Relaxed structures from a DFT study of the etch step (*N)Si(OH)3 + H2O(g) → *NH + Si(OH)4(g) (H2O breaking the last Si-N back bond; once the site has reacted with 2 H2O) on amorphous Si3N4 with 4.3 NH2 and 4.3 NH per nm²

They can include metastable forms, forms that only their symmetry keeps from distorting, and reference structures, such as a clean host or a free molecule. Many lattices were held, and may come from another functional. Learned potentials proposed many of the starting structures, and made any amorphous part.

A slab (33 H, 45 N, 4 O and 31 Si atoms), relaxed in r2SCAN+rVV10 with the first 39 atoms held:
113
Lattice="10.7284 0 0 0.5929 10.8538 0 0 0 25" pbc="T T F"
H 2.188 4.547 6
H 5.754 2.33 6.18
H 10.494 4.261 6.169
H 3.997 7.335 6.398
H 6.981 8.052 6.418
H 3.483 2.948 6.589
H 6.258 10.457 6.727
H 5.228 4.859 6.786
Si 1.007 4.577 6.898
H 1.956 8.568 7.009
H 10.335 1.802 7.179
N 3.734 6.919 7.282
Si 5.192 1.868 7.478
N 3.711 2.662 7.536
N 8.811 6.255 7.483
H 2.967 10.382 7.474
N 5.474 0.144 7.553
H 8.732 0.884 7.606
H 11.187 8.916 7.608
N 0.959 6.191 7.706
Si 7.428 7.49 7.714
N 8.138 0.096 7.828
Si 4.791 5.75 7.882
Si 2.231 7.385 7.867
N 10.335 8.554 8.019
N 1.193 3.546 8.275
Si 10.277 6.88 8.401
N 3.258 10.443 8.433
Si 10.619 2.415 8.501
N 6.178 6.616 8.522
Si 6.697 0.455 8.707
N 6.376 2.136 8.839
Si 2.889 3.427 8.774
Si 9.291 9.658 8.783
Si 8.696 4.95 8.914
N 7.897 8.588 8.904
N 9.094 3.269 8.985
N 3.942 4.813 9.137
N 2.371 7.853 9.543
N 0.519 1.11 9.541
Si 2.244 0.794 9.626
Si 3.487 9.26 9.622
Si 7.491 3.026 9.843
N 9.811 5.961 9.781
N 7.279 4.737 9.898
N 4.978 8.624 10
Si 6.642 8.912 10.043
N 2.969 2.301 10.082
Si 6.437 6.199 10.217
N 7.105 10.525 10.341
N 9.646 10.491 10.329
Si 3.926 5.101 10.812
N 3.397 10.545 10.809
Si 10.529 0.24 10.896
N 2.292 5.441 11.112
Si 1.936 7.125 11.073
N 7.056 7.585 11.096
H 0.354 3.702 11.166
N 5.034 6.272 11.247
Si 10.023 5.751 11.445
N 7.734 2.419 11.458
Si 8.417 10.318 11.523
N 4.573 3.8 11.637
Si 4.707 7.927 11.611
Si 3.598 2.461 11.715
N 0.958 9.666 11.655
N 10.33 4.062 11.752
N 11.098 7.053 11.76
H 1.911 5.043 11.962
N 4.727 1.239 12.178
N 10.519 1.375 12.228
N 3.037 7.961 12.16
Si 4.381 10.68 12.24
Si 9.344 2.701 12.287
N 8.949 8.854 12.411
Si 6.403 1.74 12.542
H 5 4.048 12.527
N 8.742 6.027 12.539
Si 10.624 8.554 12.464
Si 7.908 7.499 12.567
N 5.275 9.26 12.57
N 7.37 0.372 12.903
Si 2.143 9.307 12.872
N 2.344 2.623 12.953
H 8.529 5.293 13.205
Si 1.247 1.293 13.295
N 2.961 10.758 13.336
H 0.451 4.43 13.354
H 5.727 9.094 13.465
H 3.283 5.807 13.713
H 7.851 10.671 13.741
N 6.123 2.82 13.831
N 8.984 3.15 13.917
N 0.869 8.746 13.911
N 6.989 7.592 14.029
O 3.555 4.959 14.086
H 6.823 3.455 14.177
Si 2.387 3.826 14.23
O 0.919 4.555 14.215
H 6.401 6.8 14.268
H 9.747 3.566 14.443
H 5.476 2.496 14.541
H 8.459 2.502 14.488
H 0.977 7.996 14.583
N 0.684 1.334 14.94
H 7.506 7.877 14.852
H 3.66 0.38 14.986
H 10.443 1.601 15.055
H 0.818 0.429 15.381
O 4.331 0.78 15.563
O 2.654 3.146 15.69
H 3.908 1.612 15.83
H 1.944 2.474 15.806

A slab (33 H, 45 N, 4 O and 31 Si atoms), relaxed in r2SCAN+rVV10 with the first 39 atoms held:
113
Lattice="10.7284 0 0 0.5929 10.8538 0 0 0 25" pbc="T T F"
H 2.188 4.547 6
H 5.754 2.33 6.18
H 10.494 4.261 6.169
H 3.997 7.335 6.398
H 6.981 8.052 6.418
H 3.483 2.948 6.589
H 6.258 10.457 6.727
H 5.228 4.859 6.786
Si 1.007 4.577 6.898
H 1.956 8.568 7.009
H 10.335 1.802 7.179
N 3.734 6.919 7.282
Si 5.192 1.868 7.478
N 3.711 2.662 7.536
N 8.811 6.255 7.483
H 2.967 10.382 7.474
N 5.474 0.144 7.553
H 8.732 0.884 7.606
H 11.187 8.916 7.608
N 0.959 6.191 7.706
Si 7.428 7.49 7.714
N 8.138 0.096 7.828
Si 4.791 5.75 7.882
Si 2.231 7.385 7.867
N 10.335 8.554 8.019
N 1.193 3.546 8.275
Si 10.277 6.88 8.401
N 3.258 10.443 8.433
Si 10.619 2.415 8.501
N 6.178 6.616 8.522
Si 6.697 0.455 8.707
N 6.376 2.136 8.839
Si 2.889 3.427 8.774
Si 9.291 9.658 8.783
Si 8.696 4.95 8.914
N 7.897 8.588 8.904
N 9.094 3.269 8.985
N 3.942 4.813 9.137
N 2.371 7.853 9.543
Si 2.242 0.788 9.624
N 0.521 1.121 9.561
Si 3.482 9.263 9.627
Si 7.493 3.024 9.846
N 9.814 5.955 9.782
N 7.277 4.736 9.897
N 3.005 2.278 10.038
N 4.973 8.626 10
Si 6.638 8.916 10.039
Si 6.434 6.198 10.217
N 7.104 10.527 10.342
N 9.645 10.493 10.327
Si 3.917 5.109 10.814
N 3.395 10.549 10.818
Si 10.526 0.234 10.909
N 2.285 5.435 11.118
Si 1.928 7.12 11.07
N 7.042 7.591 11.095
N 5.032 6.274 11.249
H 0.407 3.691 11.259
Si 10.032 5.734 11.449
N 7.733 2.416 11.463
Si 8.417 10.319 11.521
Si 4.705 7.932 11.61
N 0.956 9.651 11.65
Si 3.617 2.439 11.65
N 4.556 3.807 11.651
N 10.337 4.052 11.78
N 11.093 7.048 11.757
H 1.992 5.054 12.014
N 4.73 1.237 12.2
N 3.028 7.956 12.172
N 10.493 1.345 12.263
Si 9.346 2.7 12.304
Si 4.354 10.683 12.276
N 8.944 8.851 12.4
Si 6.406 1.734 12.549
H 5.004 4.059 12.525
N 8.728 6.022 12.519
Si 10.616 8.544 12.461
Si 7.904 7.496 12.554
N 5.259 9.261 12.583
N 2.296 2.582 12.773
N 7.379 0.372 12.909
Si 2.123 9.309 12.89
H 8.546 5.314 13.22
Si 1.245 1.307 13.286
N 2.932 10.75 13.359
H 0.498 4.6 13.525
H 5.752 9.1 13.457
H 2.7 3.004 13.614
H 3.096 6.531 13.584
H 7.877 10.659 13.741
N 6.143 2.789 13.87
N 8.966 3.144 13.93
N 0.844 8.745 13.913
N 6.988 7.596 14.025
O 3.22 5.707 14.1
H 6.806 3.482 14.176
H 6.289 6.88 14.194
H 5.283 2.774 14.395
H 9.675 3.66 14.442
O 0.581 5.038 14.397
H 8.472 2.491 14.523
H 0.938 8.047 14.643
H 7.557 7.689 14.858
N 0.824 1.592 14.951
H 10.574 1.796 15.112
Si 2.052 5.185 15.101
H 1.087 0.798 15.526
H 1.898 2.997 15.548
O 2.543 3.741 15.666
O 1.889 6.319 16.269
H 1.34 6.101 17.024

A slab (33 H, 45 N, 4 O and 31 Si atoms), relaxed in r2SCAN+rVV10 with the first 39 atoms held:
113
Lattice="10.7284 0 0 0.5929 10.8538 0 0 0 25" pbc="T T F"
H 2.188 4.547 6
H 5.754 2.33 6.18
H 10.494 4.261 6.169
H 3.997 7.335 6.398
H 6.981 8.052 6.418
H 3.483 2.948 6.589
H 6.258 10.457 6.727
H 5.228 4.859 6.786
Si 1.007 4.577 6.898
H 1.956 8.568 7.009
H 10.335 1.802 7.179
N 3.734 6.919 7.282
Si 5.192 1.868 7.478
N 3.711 2.662 7.536
N 8.811 6.255 7.483
H 2.967 10.382 7.474
N 5.474 0.144 7.553
H 8.732 0.884 7.606
H 11.187 8.916 7.608
N 0.959 6.191 7.706
Si 7.428 7.49 7.714
N 8.138 0.096 7.828
Si 4.791 5.75 7.882
Si 2.231 7.385 7.867
N 10.335 8.554 8.019
N 1.193 3.546 8.275
Si 10.277 6.88 8.401
N 3.258 10.443 8.433
Si 10.619 2.415 8.501
N 6.178 6.616 8.522
Si 6.697 0.455 8.707
N 6.376 2.136 8.839
Si 2.889 3.427 8.774
Si 9.291 9.658 8.783
Si 8.696 4.95 8.914
N 7.897 8.588 8.904
N 9.094 3.269 8.985
N 3.942 4.813 9.137
N 2.371 7.853 9.543
N 0.519 1.106 9.533
Si 2.244 0.794 9.624
Si 3.489 9.259 9.626
Si 7.491 3.027 9.841
N 9.813 5.956 9.779
N 7.28 4.736 9.897
N 4.982 8.62 10.001
Si 6.645 8.912 10.047
N 2.962 2.303 10.085
Si 6.445 6.201 10.215
N 7.109 10.526 10.345
N 9.647 10.489 10.328
Si 3.931 5.104 10.815
N 3.402 10.551 10.807
Si 10.531 0.238 10.891
Si 1.948 7.123 11.072
N 7.072 7.582 11.09
H 0.398 3.715 11.205
N 2.307 5.438 11.158
N 5.051 6.264 11.252
Si 10.042 5.752 11.444
N 7.733 2.429 11.463
Si 8.422 10.321 11.527
N 4.58 3.781 11.612
Si 4.705 7.92 11.611
Si 3.59 2.451 11.72
N 11.102 7.066 11.736
N 0.96 9.68 11.673
N 10.348 4.067 11.762
H 2.053 5.182 12.111
N 3.044 7.979 12.133
N 4.729 1.235 12.184
N 10.519 1.375 12.214
Si 4.385 10.668 12.239
Si 9.362 2.708 12.28
N 8.954 8.86 12.416
Si 6.402 1.741 12.534
H 5.07 4.044 12.456
N 8.764 6.036 12.545
Si 10.631 8.554 12.462
Si 7.916 7.5 12.563
N 5.291 9.253 12.564
N 7.377 0.383 12.913
Si 2.151 9.288 12.877
N 2.345 2.575 12.978
H 8.545 5.307 13.215
Si 1.241 1.251 13.285
H 0.6 4.51 13.337
N 2.977 10.733 13.345
H 5.75 9.09 13.457
H 7.832 10.659 13.733
N 6.106 2.813 13.872
N 9.01 3.137 13.924
N 0.88 8.708 13.911
N 6.987 7.592 14.023
O 1.142 4.717 14.131
H 6.914 3.309 14.23
O 3.787 4.667 14.245
H 6.294 6.871 14.192
Si 2.449 3.744 14.282
H 4.616 4.154 14.282
H 9.789 3.549 14.431
H 8.57 2.431 14.501
H 1.011 7.917 14.531
H 5.628 2.287 14.613
N 0.596 1.235 14.904
H 10.317 1.312 14.95
H 7.533 7.718 14.867
H 3.792 0.489 15.002
H 0.863 0.374 15.372
O 4.374 0.994 15.592
H 1.669 2.414 15.792
O 2.436 3.034 15.758
H 3.79 1.721 15.88

A slab (33 H, 45 N, 4 O and 31 Si atoms), relaxed in r2SCAN+rVV10 with the first 39 atoms held:
113
Lattice="10.7284 0 0 0.5929 10.8538 0 0 0 25" pbc="T T F"
H 2.188 4.547 6
H 5.754 2.33 6.18
H 10.494 4.261 6.169
H 3.997 7.335 6.398
H 6.981 8.052 6.418
H 3.483 2.948 6.589
H 6.258 10.457 6.727
H 5.228 4.859 6.786
Si 1.007 4.577 6.898
H 1.956 8.568 7.009
H 10.335 1.802 7.179
N 3.734 6.919 7.282
Si 5.192 1.868 7.478
N 3.711 2.662 7.536
N 8.811 6.255 7.483
H 2.967 10.382 7.474
N 5.474 0.144 7.553
H 8.732 0.884 7.606
H 11.187 8.916 7.608
N 0.959 6.191 7.706
Si 7.428 7.49 7.714
N 8.138 0.096 7.828
Si 4.791 5.75 7.882
Si 2.231 7.385 7.867
N 10.335 8.554 8.019
N 1.193 3.546 8.275
Si 10.277 6.88 8.401
N 3.258 10.443 8.433
Si 10.619 2.415 8.501
N 6.178 6.616 8.522
Si 6.697 0.455 8.707
N 6.376 2.136 8.839
Si 2.889 3.427 8.774
Si 9.291 9.658 8.783
Si 8.696 4.95 8.914
N 7.897 8.588 8.904
N 9.094 3.269 8.985
N 3.942 4.813 9.137
N 2.371 7.853 9.543
N 0.518 1.11 9.542
Si 2.241 0.793 9.625
Si 3.487 9.261 9.624
Si 7.491 3.025 9.846
N 9.813 5.958 9.782
N 7.279 4.736 9.899
N 4.978 8.624 10.004
Si 6.643 8.911 10.045
N 2.971 2.298 10.074
Si 6.438 6.199 10.218
N 7.103 10.525 10.342
N 9.642 10.494 10.33
Si 3.926 5.103 10.809
N 3.397 10.548 10.81
Si 10.526 0.24 10.898
N 2.292 5.44 11.111
Si 1.934 7.124 11.073
N 7.059 7.582 11.094
H 0.365 3.696 11.192
N 5.034 6.272 11.25
Si 10.024 5.745 11.448
N 7.736 2.415 11.46
Si 8.413 10.323 11.526
N 4.581 3.796 11.619
Si 4.706 7.929 11.614
N 0.955 9.661 11.649
Si 3.602 2.46 11.7
N 10.336 4.06 11.768
N 11.097 7.049 11.766
H 1.905 5.027 11.951
N 4.725 1.244 12.185
N 10.519 1.371 12.233
N 3.035 7.96 12.16
Si 4.38 10.681 12.245
Si 9.344 2.698 12.294
N 8.944 8.855 12.411
Si 6.399 1.739 12.549
H 5.013 4.063 12.499
N 8.738 6.025 12.536
Si 10.619 8.553 12.462
Si 7.905 7.497 12.569
N 5.273 9.261 12.573
N 7.367 0.376 12.909
N 2.343 2.628 12.924
Si 2.138 9.306 12.866
H 8.536 5.299 13.214
Si 1.251 1.301 13.292
N 2.952 10.756 13.333
H 0.476 4.411 13.442
H 5.689 9.11 13.488
H 3.267 5.809 13.681
H 7.818 10.668 13.739
N 6.144 2.815 13.847
N 8.97 3.146 13.92
N 0.864 8.748 13.909
O 3.562 4.966 14.05
N 6.984 7.578 14.026
H 6.803 3.515 14.144
Si 2.437 3.792 14.23
O 0.944 4.473 14.308
H 6.391 6.794 14.274
H 5.316 2.757 14.42
H 8.442 2.497 14.489
H 9.722 3.57 14.454
H 0.974 8.003 14.586
H 3.579 0.04 14.938
H 7.467 7.905 14.852
N 0.746 1.351 14.952
H 10.573 1.775 15.134
H 0.735 0.41 15.337
O 4.413 0.103 15.438
O 2.868 3.078 15.629
H 4.376 0.983 15.831
H 2.225 2.357 15.789

A slab (33 H, 45 N, 4 O and 31 Si atoms), relaxed in r2SCAN+rVV10 with the first 39 atoms held:
113
Lattice="10.7284 0 0 0.5929 10.8538 0 0 0 25" pbc="T T F"
H 2.188 4.547 6
H 5.754 2.33 6.18
H 10.494 4.261 6.169
H 3.997 7.335 6.398
H 6.981 8.052 6.418
H 3.483 2.948 6.589
H 6.258 10.457 6.727
H 5.228 4.859 6.786
Si 1.007 4.577 6.898
H 1.956 8.568 7.009
H 10.335 1.802 7.179
N 3.734 6.919 7.282
Si 5.192 1.868 7.478
N 3.711 2.662 7.536
N 8.811 6.255 7.483
H 2.967 10.382 7.474
N 5.474 0.144 7.553
H 8.732 0.884 7.606
H 11.187 8.916 7.608
N 0.959 6.191 7.706
Si 7.428 7.49 7.714
N 8.138 0.096 7.828
Si 4.791 5.75 7.882
Si 2.231 7.385 7.867
N 10.335 8.554 8.019
N 1.193 3.546 8.275
Si 10.277 6.88 8.401
N 3.258 10.443 8.433
Si 10.619 2.415 8.501
N 6.178 6.616 8.522
Si 6.697 0.455 8.707
N 6.376 2.136 8.839
Si 2.889 3.427 8.774
Si 9.291 9.658 8.783
Si 8.696 4.95 8.914
N 7.897 8.588 8.904
N 9.094 3.269 8.985
N 3.942 4.813 9.137
N 2.371 7.853 9.543
N 0.518 1.112 9.546
Si 2.243 0.793 9.628
Si 3.488 9.259 9.624
Si 7.497 3.021 9.841
N 9.806 5.971 9.782
N 7.277 4.732 9.898
N 4.978 8.622 10.003
Si 6.643 8.907 10.045
N 2.962 2.305 10.09
Si 6.436 6.194 10.215
N 7.1 10.524 10.343
N 9.641 10.493 10.329
Si 3.916 5.105 10.812
N 3.406 10.549 10.81
Si 10.526 0.234 10.895
H 0.334 3.69 11.062
N 2.283 5.439 11.103
Si 1.93 7.121 11.071
N 7.054 7.578 11.094
N 5.029 6.27 11.244
N 7.751 2.398 11.446
Si 10.033 5.729 11.446
Si 8.413 10.322 11.525
N 4.55 3.808 11.65
Si 4.706 7.925 11.613
N 0.957 9.654 11.638
Si 3.598 2.458 11.718
N 10.331 4.042 11.675
N 11.1 7.042 11.771
H 1.832 4.955 11.871
N 4.729 1.252 12.207
N 10.518 1.359 12.239
N 3.033 7.957 12.158
Si 4.387 10.682 12.246
Si 9.37 2.72 12.264
N 8.945 8.851 12.402
Si 6.422 1.745 12.542
H 5.065 4.052 12.49
N 8.749 6.017 12.535
Si 10.618 8.549 12.453
Si 7.913 7.486 12.56
N 5.273 9.258 12.572
N 7.372 0.371 12.914
Si 2.137 9.306 12.86
N 2.337 2.625 12.968
H 8.544 5.287 13.209
Si 1.234 1.292 13.291
N 2.952 10.757 13.327
H 2.924 5.859 13.546
H 5.708 9.11 13.479
H 7.787 10.648 13.728
N 6.202 2.869 13.8
N 9.024 3.233 13.877
N 0.858 8.76 13.901
O 3.322 5.123 14.028
N 6.989 7.575 14.018
H 6.934 3.5 14.084
H 6.375 6.802 14.246
Si 2.564 3.71 14.303
H 9.833 3.672 14.308
H 5.406 2.829 14.422
H 8.607 2.57 14.518
H 0.96 8.039 14.603
N 0.602 1.379 14.917
H 7.485 7.866 14.85
H 4.185 10.683 14.933
H 10.39 1.004 14.969
O 1.157 4.023 15.065
H 0.757 3.137 15.269
O 3.588 2.919 15.351
O 4.389 0.023 15.456
H 4.347 0.987 15.519
H 1.178 0.865 15.577
H 3.688 3.37 16.196

A slab (33 H, 45 N, 4 O and 31 Si atoms), relaxed in r2SCAN+rVV10 with the first 39 atoms held:
113
Lattice="10.7284 0 0 0.5929 10.8538 0 0 0 25" pbc="T T F"
H 2.188 4.547 6
H 5.754 2.33 6.18
H 10.494 4.261 6.169
H 3.997 7.335 6.398
H 6.981 8.052 6.418
H 3.483 2.948 6.589
H 6.258 10.457 6.727
H 5.228 4.859 6.786
Si 1.007 4.577 6.898
H 1.956 8.568 7.009
H 10.335 1.802 7.179
N 3.734 6.919 7.282
Si 5.192 1.868 7.478
N 3.711 2.662 7.536
N 8.811 6.255 7.483
H 2.967 10.382 7.474
N 5.474 0.144 7.553
H 8.732 0.884 7.606
H 11.187 8.916 7.608
N 0.959 6.191 7.706
Si 7.428 7.49 7.714
N 8.138 0.096 7.828
Si 4.791 5.75 7.882
Si 2.231 7.385 7.867
N 10.335 8.554 8.019
N 1.193 3.546 8.275
Si 10.277 6.88 8.401
N 3.258 10.443 8.433
Si 10.619 2.415 8.501
N 6.178 6.616 8.522
Si 6.697 0.455 8.707
N 6.376 2.136 8.839
Si 2.889 3.427 8.774
Si 9.291 9.658 8.783
Si 8.696 4.95 8.914
N 7.897 8.588 8.904
N 9.094 3.269 8.985
N 3.942 4.813 9.137
N 2.371 7.853 9.543
N 0.519 1.11 9.541
Si 2.244 0.794 9.626
Si 3.487 9.26 9.623
Si 7.491 3.025 9.844
N 9.811 5.96 9.781
N 7.28 4.737 9.899
N 4.978 8.624 10
Si 6.642 8.912 10.043
N 2.968 2.3 10.08
Si 6.436 6.199 10.217
N 7.105 10.525 10.341
N 9.645 10.493 10.328
Si 3.925 5.1 10.812
N 3.397 10.545 10.809
Si 10.529 0.24 10.896
N 2.292 5.44 11.112
Si 1.936 7.124 11.073
N 7.054 7.585 11.096
H 0.357 3.699 11.173
N 5.033 6.272 11.248
Si 10.025 5.749 11.446
N 7.735 2.416 11.458
Si 8.417 10.32 11.523
N 4.575 3.798 11.632
Si 4.706 7.928 11.611
Si 3.6 2.46 11.711
N 0.958 9.665 11.653
N 10.33 4.06 11.755
N 11.098 7.052 11.76
H 1.91 5.04 11.961
N 4.727 1.239 12.178
N 10.52 1.373 12.228
N 3.037 7.961 12.159
Si 4.381 10.68 12.242
Si 9.344 2.699 12.289
N 8.95 8.854 12.406
Si 6.403 1.737 12.543
H 5.003 4.047 12.521
N 8.746 6.03 12.542
Si 10.624 8.553 12.461
Si 7.908 7.499 12.565
N 5.272 9.259 12.573
N 7.37 0.371 12.905
N 2.344 2.624 12.945
Si 2.141 9.306 12.871
H 8.524 5.293 13.203
Si 1.248 1.295 13.294
N 2.959 10.756 13.336
H 0.457 4.425 13.373
H 5.737 9.1 13.463
H 3.274 5.809 13.714
H 7.845 10.667 13.741
N 6.125 2.824 13.827
N 8.981 3.146 13.918
N 0.867 8.744 13.91
N 6.988 7.597 14.029
O 3.557 4.96 14.076
H 6.819 3.467 14.169
Si 2.4 3.816 14.23
O 0.924 4.535 14.236
H 6.355 6.833 14.241
H 9.739 3.566 14.447
H 5.452 2.538 14.527
H 8.453 2.498 14.488
H 0.977 7.994 14.581
N 0.697 1.338 14.943
H 7.528 7.808 14.859
H 3.622 0.32 14.97
H 10.469 1.64 15.071
H 0.799 0.421 15.368
O 4.331 0.669 15.535
O 2.698 3.129 15.68
H 3.963 1.515 15.833
H 1.996 2.451 15.804

A slab (29 H, 45 N and 30 Si atoms), relaxed in r2SCAN+rVV10 with the first 39 atoms held:
104
Lattice="10.7284 0 0 0.5929 10.8538 0 0 0 25" pbc="T T F"
H 2.188 4.547 6
H 5.754 2.33 6.18
H 10.494 4.261 6.169
H 3.997 7.335 6.398
H 6.981 8.052 6.418
H 3.483 2.948 6.589
H 6.258 10.457 6.727
H 5.228 4.859 6.786
Si 1.007 4.577 6.898
H 1.956 8.568 7.009
H 10.335 1.802 7.179
N 3.734 6.919 7.282
Si 5.192 1.868 7.478
N 3.711 2.662 7.536
N 8.811 6.255 7.483
H 2.967 10.382 7.474
N 5.474 0.144 7.553
H 8.732 0.884 7.606
H 11.187 8.916 7.608
N 0.959 6.191 7.706
Si 7.428 7.49 7.714
N 8.138 0.096 7.828
Si 4.791 5.75 7.882
Si 2.231 7.385 7.867
N 10.335 8.554 8.019
N 1.193 3.546 8.275
Si 10.277 6.88 8.401
N 3.258 10.443 8.433
Si 10.619 2.415 8.501
N 6.178 6.616 8.522
Si 6.697 0.455 8.707
N 6.376 2.136 8.839
Si 2.889 3.427 8.774
Si 9.291 9.658 8.783
Si 8.696 4.95 8.914
N 7.897 8.588 8.904
N 9.094 3.269 8.985
N 3.942 4.813 9.137
N 2.371 7.853 9.543
Si 2.251 0.797 9.631
N 0.522 1.136 9.582
Si 3.486 9.264 9.629
Si 7.495 3.02 9.849
N 9.824 5.955 9.778
N 7.284 4.737 9.911
N 3.019 2.29 10.044
N 4.976 8.615 9.996
Si 6.638 8.912 10.041
Si 6.434 6.2 10.209
N 7.101 10.525 10.342
N 9.645 10.48 10.327
Si 3.923 5.105 10.822
N 3.41 10.553 10.814
Si 10.52 0.229 10.916
H 0.205 3.669 10.906
N 2.295 5.441 11.146
Si 1.936 7.129 11.075
N 7.061 7.579 11.086
N 5.045 6.267 11.254
Si 10.055 5.705 11.443
N 7.728 2.414 11.463
Si 8.415 10.308 11.521
N 10.32 4.003 11.647
Si 4.698 7.926 11.61
N 0.969 9.641 11.636
Si 3.59 2.432 11.695
N 4.51 3.814 11.702
N 11.1 7.03 11.782
H 2.015 5.16 12.083
N 3.037 7.971 12.148
N 4.714 1.246 12.233
N 10.445 1.29 12.303
Si 9.361 2.681 12.305
Si 4.365 10.675 12.271
N 8.963 8.839 12.405
H 1.627 3.296 12.517
H 5.038 4.021 12.545
Si 7.928 7.49 12.538
Si 10.633 8.544 12.453
Si 6.413 1.728 12.559
N 8.779 6.006 12.56
N 5.277 9.254 12.569
N 2.234 2.517 12.779
H 8.156 5.228 12.754
N 7.35 0.34 12.9
Si 2.147 9.301 12.875
Si 1.22 1.249 13.325
H 5.782 9.103 13.438
N 2.955 10.732 13.36
N 6.197 2.839 13.85
H 7.928 10.674 13.765
N 9.04 3.124 13.948
N 0.855 8.76 13.908
N 6.985 7.569 13.998
H 9.195 4.117 14.101
H 6.274 6.852 14.107
H 7.07 3.066 14.324
H 5.436 2.64 14.486
H 9.697 2.637 14.564
H 0.961 8.038 14.608
H 7.558 7.559 14.834
N 0.607 1.493 14.924
H 10.741 0.721 15.214
H 1.337 1.594 15.621

A slab (29 H, 45 N and 30 Si atoms), relaxed in r2SCAN+rVV10 with the first 39 atoms held:
104
Lattice="10.7284 0 0 0.5929 10.8538 0 0 0 25" pbc="T T F"
H 2.188 4.547 6
H 5.754 2.33 6.18
H 10.494 4.261 6.169
H 3.997 7.335 6.398
H 6.981 8.052 6.418
H 3.483 2.948 6.589
H 6.258 10.457 6.727
H 5.228 4.859 6.786
Si 1.007 4.577 6.898
H 1.956 8.568 7.009
H 10.335 1.802 7.179
N 3.734 6.919 7.282
Si 5.192 1.868 7.478
N 3.711 2.662 7.536
N 8.811 6.255 7.483
H 2.967 10.382 7.474
N 5.474 0.144 7.553
H 8.732 0.884 7.606
H 11.187 8.916 7.608
N 0.959 6.191 7.706
Si 7.428 7.49 7.714
N 8.138 0.096 7.828
Si 4.791 5.75 7.882
Si 2.231 7.385 7.867
N 10.335 8.554 8.019
N 1.193 3.546 8.275
Si 10.277 6.88 8.401
N 3.258 10.443 8.433
Si 10.619 2.415 8.501
N 6.178 6.616 8.522
Si 6.697 0.455 8.707
N 6.376 2.136 8.839
Si 2.889 3.427 8.774
Si 9.291 9.658 8.783
Si 8.696 4.95 8.914
N 7.897 8.588 8.904
N 9.094 3.269 8.985
N 3.942 4.813 9.137
N 2.371 7.853 9.543
Si 2.249 0.795 9.628
N 0.524 1.133 9.573
Si 3.488 9.263 9.63
Si 7.491 3.022 9.842
N 9.817 5.955 9.784
N 7.278 4.734 9.9
N 3.022 2.284 10.036
N 4.978 8.618 10.004
Si 6.642 8.91 10.045
Si 6.44 6.198 10.215
N 7.101 10.526 10.344
N 9.644 10.49 10.324
Si 3.924 5.111 10.817
N 3.405 10.552 10.815
Si 10.521 0.235 10.911
H 0.272 3.67 11.022
Si 1.938 7.136 11.075
N 7.069 7.577 11.088
N 2.298 5.446 11.154
N 5.044 6.27 11.257
N 7.718 2.404 11.455
Si 10.05 5.715 11.452
Si 8.417 10.321 11.521
Si 4.696 7.929 11.615
N 0.961 9.65 11.64
Si 3.596 2.431 11.678
N 4.52 3.809 11.674
N 10.328 4.016 11.704
N 11.102 7.043 11.764
H 2.029 5.179 12.098
N 4.711 1.24 12.23
N 3.034 7.979 12.152
N 10.449 1.312 12.282
Si 9.339 2.69 12.287
Si 4.353 10.673 12.275
Si 10.621 8.547 12.448
N 8.949 8.854 12.401
Si 6.399 1.729 12.54
H 5.043 4.019 12.517
Si 7.927 7.485 12.548
H 1.675 3.33 12.557
N 8.773 6.02 12.552
N 5.275 9.257 12.577
N 2.258 2.521 12.772
N 7.358 0.363 12.911
Si 2.133 9.307 12.88
H 8.551 5.28 13.211
Si 1.215 1.271 13.314
N 2.942 10.742 13.364
H 5.752 9.093 13.459
H 7.836 10.639 13.732
N 6.149 2.828 13.831
N 8.97 3.18 13.911
N 0.843 8.752 13.906
N 7.003 7.584 14.022
H 6.861 3.448 14.186
H 6.343 6.83 14.183
H 8.483 2.459 14.434
H 5.33 2.742 14.411
H 9.849 3.324 14.407
H 0.951 8.019 14.594
H 7.586 7.668 14.848
N 0.619 1.597 14.896
H 10.549 1.027 15.151
H 1.319 1.502 15.622
